Relaxed structures from a DFT study of a neutral Al atom on Ga's site in clean GaN(0001)-2×2 with Ga adatoms

They can include metastable forms and reference structures, such as a clean host or a free molecule. Learned potentials proposed many of the starting structures, and made any amorphous part.

A slab (AlB3F9Ga62H9N60), relaxed in r2SCAN+rVV10 with the first 45 atoms held:
144
Lattice="11.0051 0 0 -5.5026 9.5307 0 0 0 27.5" pbc="T T F"
F 0.544 0.077 6
F 2.546 1.078 6
F 7.915 2.021 6
F 6.047 3.254 6
F 8.049 4.255 6
F 2.412 5.198 6
F 0.545 6.431 6
F 2.546 7.432 6
F -3.091 8.375 6
B 1.834 0 6.457
B 7.337 3.177 6.457
B 1.834 6.354 6.457
H 7.337 0 6.987
H -0.917 1.588 6.987
H 4.586 1.588 6.987
H 1.834 3.177 6.987
H -0.917 4.765 6.987
H 4.585 4.765 6.987
H -3.668 6.354 6.987
H -0.917 7.942 6.987
H 4.585 7.942 6.987
N 1.834 0 7.997
N 7.337 0 7.997
N -0.917 1.588 7.997
N 4.586 1.588 7.997
N 1.834 3.177 7.997
N 7.337 3.177 7.997
N -0.917 4.765 7.997
N 4.585 4.765 7.997
N -3.668 6.354 7.997
N 1.834 6.354 7.997
N -0.917 7.942 7.997
N 4.585 7.942 7.997
Ga 3.668 0 8.635
Ga 9.171 0 8.635
Ga 0.917 1.588 8.635
Ga 6.42 1.588 8.635
Ga -1.834 3.177 8.635
Ga 3.668 3.177 8.635
Ga 0.917 4.765 8.635
Ga 6.42 4.765 8.635
Ga -1.834 6.354 8.635
Ga 3.668 6.354 8.635
Ga -4.585 7.942 8.635
Ga 0.917 7.942 8.635
N 3.672 0 10.58
N 9.172 0.003 10.572
N 0.914 1.594 10.571
N 6.417 1.583 10.578
N -1.827 3.175 10.58
N 3.666 3.177 10.572
N 0.916 4.757 10.58
N 6.416 4.771 10.575
N -1.835 6.354 10.569
N 3.675 6.353 10.578
N 0.914 7.948 10.575
N 6.418 7.939 10.58
Ga 1.831 0.006 11.219
Ga -0.91 1.59 11.236
Ga 4.586 1.587 11.227
Ga 1.829 3.171 11.235
Ga 7.336 3.179 11.212
Ga -0.916 4.764 11.227
Ga 4.588 4.766 11.228
Ga 1.833 6.355 11.212
Ga 7.334 6.352 11.229
Ga -0.914 7.944 11.228
Ga 4.586 7.941 11.227
Ga 1.832 9.528 11.228
N 1.809 0.044 13.174
N -0.868 1.588 13.182
N 4.586 1.59 13.165
N 1.81 3.134 13.182
N 7.339 3.181 13.16
N -0.918 4.768 13.165
N 4.587 4.76 13.168
N 1.829 6.354 13.16
N 7.333 6.354 13.168
N -0.915 7.945 13.168
N 4.584 7.943 13.165
N 1.838 9.526 13.168
Ga 3.657 0.002 13.801
Ga 9.178 0.008 13.806
Al 0.918 1.587 13.821
Ga 6.424 1.59 13.803
Ga -1.829 3.17 13.801
Ga 3.658 3.175 13.805
Ga 0.921 4.758 13.801
Ga 6.421 4.764 13.833
Ga -1.836 6.357 13.808
Ga 3.665 6.351 13.803
Ga 0.918 7.941 13.833
Ga -4.582 7.953 13.801
N 9.168 0.005 15.739
N 0.917 1.588 15.735
N 6.427 1.589 15.737
N 3.665 3.182 15.739
N 9.168 3.172 15.736
N 0.923 4.766 15.736
N 3.664 6.348 15.737
N -1.838 6.36 15.74
N -4.579 7.943 15.736
N -1.838 9.526 15.736
N 6.42 4.765 15.799
N 0.917 7.942 15.799
Ga 7.353 0.027 16.408
Ga 4.586 1.588 16.381
Ga 10.068 1.589 16.394
Ga 1.844 3.195 16.394
Ga 7.353 3.15 16.408
Ga -0.917 4.766 16.381
Ga 4.554 4.765 16.407
Ga 1.849 6.326 16.408
Ga -3.654 6.382 16.408
Ga -0.949 7.944 16.408
Ga 4.585 7.942 16.381
Ga -3.658 9.513 16.394
N 4.586 1.588 18.25
N -0.917 4.766 18.25
N 4.585 7.941 18.25
N 7.351 0.026 18.379
N 10.063 1.589 18.367
N 1.847 3.199 18.367
N 7.351 3.151 18.379
N 4.556 4.766 18.379
N 1.849 6.329 18.379
N -3.654 6.379 18.379
N -0.947 7.942 18.379
N -3.656 9.509 18.367
Ga 0.917 1.589 18.697
Ga 6.42 4.765 18.694
Ga 0.917 7.942 18.694
Ga 3.679 0.024 19.125
Ga 6.391 1.589 19.132
Ga -1.819 3.198 19.125
Ga 3.679 3.153 19.124
Ga 0.891 4.763 19.126
Ga -1.819 6.329 19.131
Ga 3.683 6.379 19.131
Ga 6.393 7.946 19.126
Ga 3.684 9.509 19.124
Ga 4.578 1.589 20.781
Ga -0.914 4.759 20.781
Ga 4.588 7.948 20.781
